Relaxed crystal structures

Ba2SnTe3 (C2/c), relaxed in HSEsol:
{"group": "C2/c", "cell": {"a": 15.139, "b": 6.864, "c": 9.542, "beta": 108.38}, "sites": [["Ba", "8f", 0.1692, 0.0012, 0.0845], ["Sn", "4e", 0, 0.4757, 0.25], ["Te", "4e", 0, 0.0457, 0.25], ["Te", "8f", 0.1547, 0.4992, 0.5774]]}

Ba15AgSn8Te24 (P1), relaxed in HSEsol:
{"group": "P1", "cell": {"a": 11.782, "b": 15.088, "c": 11.756, "alpha": 75.69, "beta": 73.11, "gamma": 74.87}, "sites": [["Ag", "1a", 0.4889, 0.2504, 0.1307], ["Ba", "1a", 0.9503, 0.1764, 0.9573], ["Ba", "1a", 0.2045, 0.1704, 0.2091], ["Ba", "1a", 0.2954, 0.3267, 0.7952], ["Ba", "1a", 0.0459, 0.3311, 0.5353], ["Ba", "1a", 0.4554, 0.1712, 0.4571], ["Ba", "1a", 0.7053, 0.1746, 0.7148], ["Ba", "1a", 0.7839, 0.3294, 0.2899], ["Ba", "1a", 0.0412, 0.8311, 0.0451], ["Ba", "1a", 0.4621, 0.6642, 0.9546], ["Ba", "1a", 0.7038, 0.6685, 0.2074], ["Ba", "1a", 0.7947, 0.8298, 0.7942], ["Ba", "1a", 0.5409, 0.8309, 0.5448], ["Ba", "1a", 0.9585, 0.6654, 0.4567], ["Ba", "1a", 0.209, 0.6693, 0.7049], ["Ba", "1a", 0.2904, 0.8305, 0.2894], ["Sn", "1a", 0.642, 0.0025, 0.1057], ["Sn", "1a", 0.3541, -0.0062, 0.8959], ["Sn", "1a", 0.1379, 0.007, 0.6062], ["Sn", "1a", 0.8535, -0.0064, 0.3975], ["Sn", "1a", 0.1603, 0.5009, 0.0911], ["Sn", "1a", 0.8509, 0.4988, 0.8973], ["Sn", "1a", 0.6522, 0.495, 0.6172], ["Sn", "1a", 0.3717, 0.5009, 0.3915], ["Te", "1a", 0.8521, 0.0011, 0.8995], ["Te", "1a", 0.1442, 0.0026, 0.1007], ["Te", "1a", 0.0407, 0.3516, 0.0434], ["Te", "1a", 0.4623, 0.153, 0.9685], ["Te", "1a", 0.2075, 0.1547, 0.7094], ["Te", "1a", 0.2939, 0.3513, 0.2737], ["Te", "1a", 0.3475, 0.0001, 0.4005], ["Te", "1a", 0.6479, 0.0012, 0.605], ["Te", "1a", 0.5391, 0.3446, 0.5423], ["Te", "1a", 0.9584, 0.1548, 0.4618], ["Te", "1a", 0.7005, 0.1553, 0.2064], ["Te", "1a", 0.8013, 0.3504, 0.7774], ["Te", "1a", 0.3589, 0.4965, 0.8924], ["Te", "1a", 0.6467, 0.4983, 0.1006], ["Te", "1a", 0.5354, 0.8438, 0.0355], ["Te", "1a", 0.9697, 0.65, 0.9685], ["Te", "1a", 0.7148, 0.6554, 0.7102], ["Te", "1a", 0.7892, 0.8431, 0.2936], ["Te", "1a", 0.8472, 0.4981, 0.3987], ["Te", "1a", 0.1598, 0.4974, 0.5938], ["Te", "1a", 0.0342, 0.8447, 0.5358], ["Te", "1a", 0.4575, 0.6584, 0.4593], ["Te", "1a", 0.2103, 0.6468, 0.2063], ["Te", "1a", 0.2882, 0.8448, 0.793]]}

Ba15MnSn8Te24 (P1), relaxed in HSEsol:
{"group": "P1", "cell": {"a": 11.773, "b": 15.079, "c": 11.771, "alpha": 75.76, "beta": 72.9, "gamma": 74.63}, "sites": [["Mn", "1a", 0.4833, 0.3156, 0.0714], ["Ba", "1a", 0.9523, 0.1747, 0.9517], ["Ba", "1a", 0.2018, 0.1701, 0.2101], ["Ba", "1a", 0.2936, 0.3278, 0.7926], ["Ba", "1a", 0.0458, 0.3336, 0.5377], ["Ba", "1a", 0.4632, 0.1709, 0.449], ["Ba", "1a", 0.7039, 0.1745, 0.7136], ["Ba", "1a", 0.7895, 0.3279, 0.2895], ["Ba", "1a", 0.0391, 0.8301, 0.0455], ["Ba", "1a", 0.4604, 0.6637, 0.9597], ["Ba", "1a", 0.7061, 0.6704, 0.2052], ["Ba", "1a", 0.7917, 0.8288, 0.7952], ["Ba", "1a", 0.5424, 0.8302, 0.5438], ["Ba", "1a", 0.9592, 0.6672, 0.4571], ["Ba", "1a", 0.2162, 0.6617, 0.716], ["Ba", "1a", 0.2911, 0.8308, 0.2896], ["Sn", "1a", 0.6342, 0.0188, 0.1044], ["Sn", "1a", 0.3541, -0.0114, 0.8964], ["Sn", "1a", 0.1422, 0.0123, 0.6039], ["Sn", "1a", 0.8684, -0.0185, 0.4075], ["Sn", "1a", 0.1424, 0.4984, 0.1118], ["Sn", "1a", 0.8478, 0.4966, 0.9002], ["Sn", "1a", 0.6559, 0.4963, 0.6076], ["Sn", "1a", 0.3692, 0.504, 0.3891], ["Te", "1a", 0.8467, 0.0013, 0.9014], ["Te", "1a", 0.143, 0.0021, 0.0999], ["Te", "1a", 0.0373, 0.3447, 0.0391], ["Te", "1a", 0.4603, 0.1677, 0.9708], ["Te", "1a", 0.2118, 0.1558, 0.7033], ["Te", "1a", 0.295, 0.3445, 0.2803], ["Te", "1a", 0.3511, 0.0006, 0.3976], ["Te", "1a", 0.6507, 0.0006, 0.603], ["Te", "1a", 0.5409, 0.3449, 0.5398], ["Te", "1a", 0.9624, 0.1562, 0.4665], ["Te", "1a", 0.6728, 0.1941, 0.1673], ["Te", "1a", 0.7945, 0.3516, 0.7783], ["Te", "1a", 0.368, 0.4774, 0.92], ["Te", "1a", 0.6419, 0.4961, 0.1066], ["Te", "1a", 0.5341, 0.846, 0.0378], ["Te", "1a", 0.9647, 0.6549, 0.9603], ["Te", "1a", 0.7116, 0.6546, 0.7105], ["Te", "1a", 0.79, 0.847, 0.2958], ["Te", "1a", 0.8553, 0.4997, 0.3898], ["Te", "1a", 0.1591, 0.5005, 0.5964], ["Te", "1a", 0.0379, 0.842, 0.5428], ["Te", "1a", 0.4577, 0.6581, 0.4588], ["Te", "1a", 0.2111, 0.6544, 0.2101], ["Te", "1a", 0.291, 0.8443, 0.7952]]}

KBa15Sn8Te24 (P1), relaxed in HSEsol:
{"group": "P1", "cell": {"a": 11.738, "b": 15.131, "c": 11.741, "alpha": 75.18, "beta": 71.56, "gamma": 75.21}, "sites": [["K", "1a", 0.5443, 0.3285, 0.042], ["Ba", "1a", 0.9548, 0.1713, 0.9574], ["Ba", "1a", 0.2089, 0.1709, 0.2058], ["Ba", "1a", 0.2937, 0.3319, 0.7946], ["Ba", "1a", 0.0437, 0.3285, 0.5414], ["Ba", "1a", 0.4568, 0.1706, 0.4561], ["Ba", "1a", 0.7072, 0.1709, 0.7073], ["Ba", "1a", 0.7893, 0.3323, 0.2908], ["Ba", "1a", 0.0424, 0.8308, 0.0401], ["Ba", "1a", 0.4579, 0.6675, 0.9575], ["Ba", "1a", 0.7085, 0.6673, 0.2081], ["Ba", "1a", 0.7914, 0.8308, 0.7931], ["Ba", "1a", 0.5416, 0.8303, 0.5406], ["Ba", "1a", 0.9582, 0.6695, 0.458], ["Ba", "1a", 0.21, 0.6656, 0.7078], ["Ba", "1a", 0.291, 0.8309, 0.2933], ["Sn", "1a", 0.6364, -0.0056, 0.1128], ["Sn", "1a", 0.3611, 0.0079, 0.8869], ["Sn", "1a", 0.1384, -0.008, 0.6147], ["Sn", "1a", 0.8569, 0.0076, 0.3832], ["Sn", "1a", 0.1434, 0.4987, 0.1171], ["Sn", "1a", 0.8648, 0.5004, 0.8919], ["Sn", "1a", 0.6441, 0.4969, 0.6204], ["Sn", "1a", 0.3657, 0.498, 0.3879], ["Te", "1a", 0.8499, 0.0003, 0.8987], ["Te", "1a", 0.147, 0.0011, 0.1009], ["Te", "1a", 0.0372, 0.3471, 0.039], ["Te", "1a", 0.4593, 0.1482, 0.958], ["Te", "1a", 0.2131, 0.154, 0.7151], ["Te", "1a", 0.2882, 0.3475, 0.2881], ["Te", "1a", 0.3502, 0.0001, 0.3985], ["Te", "1a", 0.6474, 0.0006, 0.601], ["Te", "1a", 0.5372, 0.3464, 0.5388], ["Te", "1a", 0.9589, 0.1535, 0.4577], ["Te", "1a", 0.7165, 0.1487, 0.2178], ["Te", "1a", 0.7911, 0.3474, 0.785], ["Te", "1a", 0.3508, 0.4997, 0.9018], ["Te", "1a", 0.6498, 0.5009, 0.0994], ["Te", "1a", 0.539, 0.8454, 0.0403], ["Te", "1a", 0.9613, 0.654, 0.9607], ["Te", "1a", 0.7119, 0.6542, 0.711], ["Te", "1a", 0.789, 0.8456, 0.2864], ["Te", "1a", 0.8521, 0.4993, 0.4013], ["Te", "1a", 0.1501, 0.4983, 0.5991], ["Te", "1a", 0.0408, 0.8442, 0.5424], ["Te", "1a", 0.4611, 0.654, 0.4596], ["Te", "1a", 0.2111, 0.6543, 0.2111], ["Te", "1a", 0.2871, 0.8442, 0.7846]]}

LiBa15Sn8Te24 (P1), relaxed in HSEsol:
{"group": "P1", "cell": {"a": 11.775, "b": 15.064, "c": 11.765, "alpha": 75.6, "beta": 72.96, "gamma": 75.33}, "sites": [["Li", "1a", 0.4789, 0.3572, 0.0561], ["Ba", "1a", 0.9589, 0.1737, 0.9485], ["Ba", "1a", 0.2102, 0.1738, 0.2047], ["Ba", "1a", 0.3021, 0.3256, 0.7963], ["Ba", "1a", 0.0487, 0.3305, 0.5354], ["Ba", "1a", 0.4619, 0.1737, 0.4456], ["Ba", "1a", 0.7034, 0.1747, 0.7151], ["Ba", "1a", 0.7943, 0.3269, 0.2886], ["Ba", "1a", 0.0408, 0.8323, 0.0466], ["Ba", "1a", 0.4596, 0.6633, 0.9603], ["Ba", "1a", 0.7013, 0.6636, 0.2083], ["Ba", "1a", 0.792, 0.8282, 0.796], ["Ba", "1a", 0.5387, 0.829, 0.5452], ["Ba", "1a", 0.961, 0.6632, 0.4608], ["Ba", "1a", 0.2071, 0.6678, 0.7117], ["Ba", "1a", 0.2925, 0.8321, 0.2893], ["Sn", "1a", 0.6381, 0.009, 0.1024], ["Sn", "1a", 0.362, -0.0099, 0.887], ["Sn", "1a", 0.1409, 0.011, 0.6024], ["Sn", "1a", 0.8423, -0.0125, 0.4071], ["Sn", "1a", 0.1369, 0.5038, 0.1091], ["Sn", "1a", 0.8493, 0.4943, 0.8954], ["Sn", "1a", 0.6519, 0.4964, 0.6083], ["Sn", "1a", 0.361, 0.4989, 0.3894], ["Te", "1a", 0.8497, 0.0007, 0.8984], ["Te", "1a", 0.1548, 0.0042, 0.0922], ["Te", "1a", 0.0389, 0.3453, 0.0354], ["Te", "1a", 0.4794, 0.1762, 0.9812], ["Te", "1a", 0.2165, 0.1547, 0.7031], ["Te", "1a", 0.2946, 0.3492, 0.2838], ["Te", "1a", 0.3508, 0.0019, 0.3975], ["Te", "1a", 0.6408, 0.001, 0.6097], ["Te", "1a", 0.5425, 0.3441, 0.5368], ["Te", "1a", 0.9621, 0.15, 0.4623], ["Te", "1a", 0.7395, 0.1309, 0.2253], ["Te", "1a", 0.7987, 0.35, 0.7777], ["Te", "1a", 0.3465, 0.4979, 0.9056], ["Te", "1a", 0.6405, 0.4859, 0.1012], ["Te", "1a", 0.5375, 0.8448, 0.0374], ["Te", "1a", 0.9595, 0.6583, 0.9647], ["Te", "1a", 0.7102, 0.655, 0.7106], ["Te", "1a", 0.7915, 0.8429, 0.3005], ["Te", "1a", 0.8537, 0.4978, 0.394], ["Te", "1a", 0.1574, 0.496, 0.6023], ["Te", "1a", 0.0327, 0.8493, 0.5341], ["Te", "1a", 0.4563, 0.6589, 0.4619], ["Te", "1a", 0.2101, 0.6558, 0.2115], ["Te", "1a", 0.2913, 0.8455, 0.7964]]}

Ba15Sn8MoTe24 (P1), relaxed in PBEsol:
{"group": "P1", "cell": {"a": 11.658, "b": 14.952, "c": 11.656, "alpha": 74.98, "beta": 70.93, "gamma": 75.09}, "sites": [["Mo", "1a", 0.5446, 0.3397, 0.035], ["Ba", "1a", 0.9532, 0.1704, 0.9605], ["Ba", "1a", 0.2125, 0.1737, 0.2064], ["Ba", "1a", 0.2992, 0.3267, 0.7929], ["Ba", "1a", 0.0275, 0.3337, 0.5545], ["Ba", "1a", 0.4563, 0.1741, 0.4499], ["Ba", "1a", 0.7037, 0.1708, 0.7115], ["Ba", "1a", 0.7932, 0.3267, 0.287], ["Ba", "1a", 0.0401, 0.831, 0.0439], ["Ba", "1a", 0.461, 0.6629, 0.9593], ["Ba", "1a", 0.703, 0.6593, 0.2058], ["Ba", "1a", 0.7901, 0.8318, 0.7919], ["Ba", "1a", 0.5436, 0.8314, 0.5407], ["Ba", "1a", 0.9588, 0.6646, 0.4566], ["Ba", "1a", 0.2164, 0.6543, 0.7202], ["Ba", "1a", 0.2935, 0.8304, 0.2927], ["Sn", "1a", 0.6323, 0.0145, 0.1106], ["Sn", "1a", 0.3626, -0.0137, 0.8828], ["Sn", "1a", 0.1317, 0.0087, 0.6137], ["Sn", "1a", 0.8783, -0.0175, 0.3953], ["Sn", "1a", 0.1274, 0.4981, 0.1264], ["Sn", "1a", 0.8687, 0.4984, 0.879], ["Sn", "1a", 0.6224, 0.4982, 0.6309], ["Sn", "1a", 0.3739, 0.4982, 0.3732], ["Te", "1a", 0.8591, 0.0015, 0.8896], ["Te", "1a", 0.1439, 0.0009, 0.1074], ["Te", "1a", 0.0416, 0.3453, 0.0357], ["Te", "1a", 0.4791, 0.1888, 0.9774], ["Te", "1a", 0.2072, 0.1566, 0.7069], ["Te", "1a", 0.3269, 0.3522, 0.2463], ["Te", "1a", 0.3566, 0.0014, 0.3926], ["Te", "1a", 0.644, 0.0021, 0.6029], ["Te", "1a", 0.5412, 0.3454, 0.5354], ["Te", "1a", 0.9642, 0.1554, 0.4638], ["Te", "1a", 0.6777, 0.1889, 0.1755], ["Te", "1a", 0.7583, 0.3468, 0.8181], ["Te", "1a", 0.4063, 0.4801, 0.8809], ["Te", "1a", 0.629, 0.4798, 0.104], ["Te", "1a", 0.5354, 0.8463, 0.0364], ["Te", "1a", 0.9574, 0.6546, 0.9613], ["Te", "1a", 0.7116, 0.6542, 0.7109], ["Te", "1a", 0.7884, 0.8441, 0.2891], ["Te", "1a", 0.8924, 0.4956, 0.3565], ["Te", "1a", 0.1446, 0.4958, 0.6086], ["Te", "1a", 0.0401, 0.8409, 0.5415], ["Te", "1a", 0.4605, 0.6537, 0.4657], ["Te", "1a", 0.2118, 0.6553, 0.2104], ["Te", "1a", 0.2901, 0.8443, 0.7912]]}

Ba15SrSn8Te24 (P1), relaxed in HSEsol:
{"group": "P1", "cell": {"a": 11.75, "b": 15.106, "c": 11.752, "alpha": 75.21, "beta": 71.36, "gamma": 75.05}, "sites": [["Sr", "1a", 0.5417, 0.3335, 0.0414], ["Ba", "1a", 0.9566, 0.1701, 0.9562], ["Ba", "1a", 0.2095, 0.1701, 0.2075], ["Ba", "1a", 0.2946, 0.3287, 0.7926], ["Ba", "1a", 0.0416, 0.3333, 0.5414], ["Ba", "1a", 0.4584, 0.1698, 0.4548], ["Ba", "1a", 0.7075, 0.1697, 0.7089], ["Ba", "1a", 0.7928, 0.3286, 0.2908], ["Ba", "1a", 0.0414, 0.8311, 0.0439], ["Ba", "1a", 0.4585, 0.6664, 0.9583], ["Ba", "1a", 0.7055, 0.669, 0.2071], ["Ba", "1a", 0.792, 0.8308, 0.7919], ["Ba", "1a", 0.5425, 0.831, 0.543], ["Ba", "1a", 0.958, 0.6667, 0.4578], ["Ba", "1a", 0.208, 0.6688, 0.7097], ["Ba", "1a", 0.2921, 0.8312, 0.2912], ["Sn", "1a", 0.635, 0.0112, 0.1095], ["Sn", "1a", 0.3639, -0.0095, 0.889], ["Sn", "1a", 0.1348, 0.0094, 0.6103], ["Sn", "1a", 0.8663, -0.0101, 0.3905], ["Sn", "1a", 0.1395, 0.499, 0.1116], ["Sn", "1a", 0.8598, 0.4988, 0.8872], ["Sn", "1a", 0.6356, 0.4996, 0.6128], ["Sn", "1a", 0.3632, 0.4997, 0.3857], ["Te", "1a", 0.8524, 0.0005, 0.8973], ["Te", "1a", 0.1481, 0.0006, 0.1014], ["Te", "1a", 0.0397, 0.3446, 0.038], ["Te", "1a", 0.467, 0.161, 0.9656], ["Te", "1a", 0.2093, 0.1559, 0.7069], ["Te", "1a", 0.294, 0.347, 0.2839], ["Te", "1a", 0.3516, 0.0004, 0.3982], ["Te", "1a", 0.6488, 0.0001, 0.6012], ["Te", "1a", 0.5395, 0.3446, 0.5378], ["Te", "1a", 0.9644, 0.1556, 0.463], ["Te", "1a", 0.7047, 0.1607, 0.2019], ["Te", "1a", 0.7829, 0.3468, 0.792], ["Te", "1a", 0.3559, 0.4964, 0.8982], ["Te", "1a", 0.6458, 0.4962, 0.103], ["Te", "1a", 0.5354, 0.8448, 0.0361], ["Te", "1a", 0.9609, 0.6551, 0.9618], ["Te", "1a", 0.7114, 0.6538, 0.7117], ["Te", "1a", 0.7899, 0.8444, 0.292], ["Te", "1a", 0.8494, 0.4994, 0.3967], ["Te", "1a", 0.1504, 0.4996, 0.6029], ["Te", "1a", 0.0358, 0.8447, 0.5365], ["Te", "1a", 0.4602, 0.6562, 0.4617], ["Te", "1a", 0.2115, 0.654, 0.2114], ["Te", "1a", 0.2904, 0.8454, 0.7926]]}

Ba15CrSn8Te24 (P1), relaxed in HSEsol:
{"group": "P1", "cell": {"a": 11.762, "b": 15.011, "c": 11.824, "alpha": 75.49, "beta": 72.74, "gamma": 74.84}, "sites": [["Cr", "1a", 0.5261, 0.3357, 0.0541], ["Ba", "1a", 0.9553, 0.1742, 0.9513], ["Ba", "1a", 0.2113, 0.1746, 0.2052], ["Ba", "1a", 0.296, 0.327, 0.7932], ["Ba", "1a", 0.0471, 0.3339, 0.5359], ["Ba", "1a", 0.4626, 0.1721, 0.4484], ["Ba", "1a", 0.7058, 0.174, 0.7108], ["Ba", "1a", 0.7929, 0.3256, 0.2889], ["Ba", "1a", 0.0367, 0.8314, 0.0481], ["Ba", "1a", 0.458, 0.6637, 0.959], ["Ba", "1a", 0.7004, 0.6647, 0.205], ["Ba", "1a", 0.7929, 0.8286, 0.7953], ["Ba", "1a", 0.5425, 0.8311, 0.5433], ["Ba", "1a", 0.9571, 0.6663, 0.4572], ["Ba", "1a", 0.2132, 0.661, 0.7189], ["Ba", "1a", 0.2928, 0.8312, 0.2907], ["Sn", "1a", 0.6344, 0.0244, 0.1023], ["Sn", "1a", 0.356, -0.016, 0.8931], ["Sn", "1a", 0.1406, 0.0138, 0.6019], ["Sn", "1a", 0.8683, -0.0197, 0.4048], ["Sn", "1a", 0.1467, 0.4978, 0.1136], ["Sn", "1a", 0.8459, 0.4917, 0.8933], ["Sn", "1a", 0.648, 0.4988, 0.6055], ["Sn", "1a", 0.3608, 0.499, 0.3901], ["Te", "1a", 0.8474, 0.0025, 0.9002], ["Te", "1a", 0.1488, 0.0032, 0.0986], ["Te", "1a", 0.0387, 0.3447, 0.0373], ["Te", "1a", 0.4765, 0.1905, 0.9749], ["Te", "1a", 0.2124, 0.1559, 0.7021], ["Te", "1a", 0.297, 0.3492, 0.2849], ["Te", "1a", 0.3509, 0.0018, 0.3976], ["Te", "1a", 0.6524, 0.0007, 0.6011], ["Te", "1a", 0.5408, 0.3447, 0.5374], ["Te", "1a", 0.9658, 0.1559, 0.4618], ["Te", "1a", 0.6808, 0.1902, 0.1722], ["Te", "1a", 0.7941, 0.3505, 0.7782], ["Te", "1a", 0.3689, 0.4788, 0.9186], ["Te", "1a", 0.6317, 0.4771, 0.098], ["Te", "1a", 0.534, 0.8434, 0.0365], ["Te", "1a", 0.9616, 0.6557, 0.964], ["Te", "1a", 0.7096, 0.6544, 0.7109], ["Te", "1a", 0.7868, 0.8441, 0.2949], ["Te", "1a", 0.8506, 0.4991, 0.3908], ["Te", "1a", 0.1542, 0.5, 0.6018], ["Te", "1a", 0.0376, 0.841, 0.541], ["Te", "1a", 0.4576, 0.6591, 0.4629], ["Te", "1a", 0.2106, 0.6553, 0.211], ["Te", "1a", 0.2886, 0.8451, 0.7962]]}

NaBa15Sn8Te24 (P1), relaxed in HSEsol:
{"group": "P1", "cell": {"a": 11.695, "b": 15.109, "c": 11.712, "alpha": 75.19, "beta": 71.53, "gamma": 75.21}, "sites": [["Na", "1a", 0.5392, 0.3386, 0.0405], ["Ba", "1a", 0.9538, 0.1717, 0.9581], ["Ba", "1a", 0.2101, 0.1723, 0.206], ["Ba", "1a", 0.2942, 0.3308, 0.7948], ["Ba", "1a", 0.0426, 0.3293, 0.5419], ["Ba", "1a", 0.4567, 0.1706, 0.4566], ["Ba", "1a", 0.7075, 0.1717, 0.7084], ["Ba", "1a", 0.7883, 0.3315, 0.2895], ["Ba", "1a", 0.0431, 0.8315, 0.0407], ["Ba", "1a", 0.4568, 0.668, 0.9571], ["Ba", "1a", 0.7077, 0.6661, 0.2062], ["Ba", "1a", 0.7929, 0.8304, 0.793], ["Ba", "1a", 0.5425, 0.8315, 0.5408], ["Ba", "1a", 0.9575, 0.6694, 0.4579], ["Ba", "1a", 0.2115, 0.6651, 0.7087], ["Ba", "1a", 0.2918, 0.8308, 0.2935], ["Sn", "1a", 0.6373, -0.0019, 0.114], ["Sn", "1a", 0.3652, 0.0081, 0.8903], ["Sn", "1a", 0.1384, -0.0065, 0.6159], ["Sn", "1a", 0.8576, 0.008, 0.3814], ["Sn", "1a", 0.139, 0.5003, 0.1097], ["Sn", "1a", 0.8563, 0.4967, 0.8858], ["Sn", "1a", 0.6348, 0.4996, 0.6143], ["Sn", "1a", 0.362, 0.4958, 0.3808], ["Te", "1a", 0.8512, 0.0005, 0.8982], ["Te", "1a", 0.1479, 0.0022, 0.1022], ["Te", "1a", 0.0369, 0.3476, 0.0379], ["Te", "1a", 0.4623, 0.152, 0.9612], ["Te", "1a", 0.2119, 0.1544, 0.7146], ["Te", "1a", 0.2939, 0.3482, 0.2845], ["Te", "1a", 0.3506, 0.0006, 0.3986], ["Te", "1a", 0.6488, 0.0014, 0.6014], ["Te", "1a", 0.5372, 0.3469, 0.5381], ["Te", "1a", 0.959, 0.1549, 0.4576], ["Te", "1a", 0.7119, 0.1509, 0.214], ["Te", "1a", 0.7832, 0.3485, 0.7916], ["Te", "1a", 0.3562, 0.496, 0.9016], ["Te", "1a", 0.6442, 0.4971, 0.0991], ["Te", "1a", 0.5384, 0.8456, 0.0391], ["Te", "1a", 0.9637, 0.653, 0.9611], ["Te", "1a", 0.7108, 0.6538, 0.7114], ["Te", "1a", 0.789, 0.8451, 0.2861], ["Te", "1a", 0.8502, 0.499, 0.4004], ["Te", "1a", 0.1504, 0.4981, 0.5982], ["Te", "1a", 0.0414, 0.8436, 0.542], ["Te", "1a", 0.4634, 0.6544, 0.4601], ["Te", "1a", 0.2106, 0.6537, 0.2113], ["Te", "1a", 0.2879, 0.8453, 0.785]]}

Ba15CuSn8Te24 (P1), relaxed in HSEsol:
{"group": "P1", "cell": {"a": 11.804, "b": 15.071, "c": 11.765, "alpha": 75.77, "beta": 72.97, "gamma": 74.65}, "sites": [["Cu", "1a", 0.4787, 0.2437, 0.1407], ["Ba", "1a", 0.9479, 0.1753, 0.9588], ["Ba", "1a", 0.2019, 0.1698, 0.2115], ["Ba", "1a", 0.2936, 0.3266, 0.798], ["Ba", "1a", 0.0495, 0.3324, 0.5314], ["Ba", "1a", 0.4545, 0.17, 0.4604], ["Ba", "1a", 0.7047, 0.1753, 0.7179], ["Ba", "1a", 0.7826, 0.3283, 0.291], ["Ba", "1a", 0.042, 0.8302, 0.0463], ["Ba", "1a", 0.4627, 0.662, 0.9544], ["Ba", "1a", 0.7042, 0.6696, 0.2072], ["Ba", "1a", 0.7938, 0.8288, 0.7956], ["Ba", "1a", 0.5417, 0.8307, 0.5455], ["Ba", "1a", 0.9593, 0.6643, 0.4564], ["Ba", "1a", 0.2071, 0.6708, 0.7053], ["Ba", "1a", 0.291, 0.8302, 0.2896], ["Sn", "1a", 0.6406, 0.0056, 0.1055], ["Sn", "1a", 0.354, -0.0095, 0.8974], ["Sn", "1a", 0.1362, 0.0109, 0.6076], ["Sn", "1a", 0.8544, -0.0099, 0.4007], ["Sn", "1a", 0.1606, 0.5009, 0.0944], ["Sn", "1a", 0.8544, 0.4969, 0.9009], ["Sn", "1a", 0.6558, 0.4947, 0.6183], ["Sn", "1a", 0.3758, 0.5012, 0.3927], ["Te", "1a", 0.8525, -0.0002, 0.8997], ["Te", "1a", 0.144, 0.0019, 0.1016], ["Te", "1a", 0.0377, 0.3469, 0.0439], ["Te", "1a", 0.4645, 0.1601, 0.9783], ["Te", "1a", 0.2051, 0.1556, 0.7095], ["Te", "1a", 0.3067, 0.3473, 0.2672], ["Te", "1a", 0.3463, 0, 0.4024], ["Te", "1a", 0.6481, 0.001, 0.6072], ["Te", "1a", 0.5389, 0.3435, 0.5449], ["Te", "1a", 0.9583, 0.1561, 0.4648], ["Te", "1a", 0.6835, 0.1646, 0.1984], ["Te", "1a", 0.8069, 0.3513, 0.7746], ["Te", "1a", 0.3554, 0.4987, 0.8899], ["Te", "1a", 0.6481, 0.4989, 0.1021], ["Te", "1a", 0.5333, 0.8437, 0.0352], ["Te", "1a", 0.9689, 0.6516, 0.9686], ["Te", "1a", 0.7161, 0.6545, 0.7098], ["Te", "1a", 0.7901, 0.8437, 0.2959], ["Te", "1a", 0.848, 0.498, 0.3966], ["Te", "1a", 0.1625, 0.4976, 0.5929], ["Te", "1a", 0.031, 0.8465, 0.5341], ["Te", "1a", 0.4573, 0.6583, 0.4606], ["Te", "1a", 0.2132, 0.6468, 0.2077], ["Te", "1a", 0.2894, 0.846, 0.7948]]}

Ba2SnTe3 (C2/c), no spin, relaxed in HSEsol:
{"group": "C2/c", "cell": {"a": 15.132, "b": 6.872, "c": 9.547, "beta": 108.39}, "sites": [["Ba", "8f", 0.1691, 0.0009, 0.0845], ["Sn", "4e", 0, 0.4747, 0.25], ["Te", "4e", 0, 0.0469, 0.25], ["Te", "8f", 0.1547, 0.4994, 0.5775]]}
